Relaxed crystal structures

TiCl3 (Pmmn), no spin, relaxed in r2SCAN+rVV10:
{"group": "Pmmn", "origin": 2, "cell": {"a": 5.688, "b": 10.727, "c": 6.202}, "sites": [["Ti", "4f", 0.4824, 0.25, 0.2541], ["Cl", "2a", 0.25, 0.25, 0.5711], ["Cl", "4e", 0.25, 0.4086, 0.0951], ["Cl", "2b", 0.25, 0.75, 0.0525], ["Cl", "4e", 0.25, 0.5965, 0.5932]]}

TiCl3 (P-62c), relaxed in r2SCAN+rVV10:
{"group": "P-62c", "cell": {"a": 6.122, "c": 11.058}, "sites": [["Ti", "4f", "1/3", "2/3", 0.125], ["Cl", "6g", 0.3411, 0, 0], ["Cl", "6h", 0.3242, 0.3456, 0.25]]}

TiCl3 (Immm), relaxed in r2SCAN+rVV10:
{"group": "Immm", "cell": {"a": 6.69, "b": 10.263, "c": 6.047}, "sites": [["Ti", "4i", 0, 0, 0.2044], ["Cl", "8n", 0.2195, 0.1464, 0], ["Cl", "4f", 0.2584, 0.5, 0]]}

TiCl3 (P-1), relaxed in r2SCAN+rVV10:
{"group": "P-1", "cell": {"a": 5.903, "b": 5.928, "c": 12.242, "alpha": 83.99, "beta": 85.46, "gamma": 61.03}, "sites": [["Ti", "2i", 0.1777, 0.146, 0.0001], ["Ti", "2i", 0.2072, 0.7936, 0.4999], ["Cl", "2i", 0.1191, 0.1346, 0.3559], ["Cl", "2i", 0.1491, 0.8209, 0.1191], ["Cl", "2i", 0.1674, 0.5206, 0.8924], ["Cl", "2i", 0.174, 0.1628, 0.5901], ["Cl", "2i", 0.471, 0.4849, 0.369], ["Cl", "2i", 0.4958, 0.1345, 0.1194]]}

ScTiCl6 (P-1), no spin, relaxed in r2SCAN+rVV10:
{"group": "P-1", "cell": {"a": 6.248, "b": 6.255, "c": 12.059, "alpha": 87.01, "beta": 87.4, "gamma": 58.83}, "sites": [["Sc", "2i", 0.1654, 0.1652, 0.0005], ["Ti", "2i", 0.2028, 0.7972, 0.5001], ["Cl", "2i", 0.1252, 0.1286, 0.3641], ["Cl", "2i", 0.151, 0.8337, 0.1157], ["Cl", "2i", 0.1557, 0.5048, 0.8805], ["Cl", "2i", 0.1514, 0.1477, 0.6053], ["Cl", "2i", 0.4816, 0.4856, 0.3686], ["Cl", "2i", 0.4918, 0.1387, 0.1204]]}

TiCl3 (C2/m), relaxed in r2SCAN+rVV10:
{"group": "C2/m", "cell": {"a": 12.781, "b": 5.893, "c": 11.255, "beta": 101.55}, "sites": [["Ti", "4g", 0, 0.2076, 0], ["Ti", "4f", 0.25, 0.25, 0.5], ["Cl", "4i", 0.1429, 0, 0.1295], ["Cl", "4i", 0.9161, 0, 0.1442], ["Cl", "4i", 0.3725, 0, 0.0104], ["Cl", "4i", 0.7022, 0, 0.3265], ["Cl", "4i", 0.8979, 0, 0.571], ["Cl", "4i", 0.6447, 0, 0.6014]]}

TiCl3 (P-1), relaxed in r2SCAN+rVV10:
{"group": "P-1", "cell": {"a": 6.618, "b": 5.913, "c": 11.128, "alpha": 85.83, "beta": 98.64, "gamma": 73.63}, "sites": [["Ti", "2i", 0.0002, 0.2071, -0.0003], ["Ti", "1f", 0.5, 0, 0.5], ["Ti", "1h", 0.5, 0.5, 0.5], ["Cl", "2i", 0.2896, 0.8919, 0.1252], ["Cl", "2i", 0.8366, 0.0331, 0.1498], ["Cl", "2i", 0.747, 0.5771, 0.0181], ["Cl", "2i", 0.4015, 0.306, 0.3255], ["Cl", "2i", 0.7971, 0.1474, 0.5653], ["Cl", "2i", 0.2921, 0.3024, 0.6064]]}

TiCl3 (P-1), relaxed in r2SCAN+U:
{"group": "P-1", "cell": {"a": 6.845, "b": 6.113, "c": 11.635, "alpha": 85.08, "beta": 99.14, "gamma": 74.65}, "sites": [["Ti", "2i", 0.0001, 0.2074, -0.0001], ["Ti", "1f", 0.5, 0, 0.5], ["Ti", "1h", 0.5, 0.5, 0.5], ["Cl", "2i", 0.2828, 0.8964, 0.1204], ["Cl", "2i", 0.8457, 0.0233, 0.1441], ["Cl", "2i", 0.7592, 0.5688, 0.0157], ["Cl", "2i", 0.4025, 0.3065, 0.3335], ["Cl", "2i", 0.7869, 0.1554, 0.5603], ["Cl", "2i", 0.3045, 0.2918, 0.6014]]}

TiCl3 (P-1), relaxed in r2SCAN+U:
{"group": "P-1", "cell": {"a": 6.226, "b": 6.141, "c": 12.733, "alpha": 83.97, "beta": 85.19, "gamma": 60.18}, "sites": [["Ti", "2i", 0.1775, 0.1605, 0.0004], ["Ti", "2i", 0.2071, 0.7917, 0.5001], ["Cl", "2i", 0.1145, 0.1305, 0.3605], ["Cl", "2i", 0.1367, 0.8416, 0.1091], ["Cl", "2i", 0.1552, 0.5104, 0.8906], ["Cl", "2i", 0.1601, 0.1594, 0.5868], ["Cl", "2i", 0.4756, 0.4848, 0.3754], ["Cl", "2i", 0.49, 0.1285, 0.1127]]}
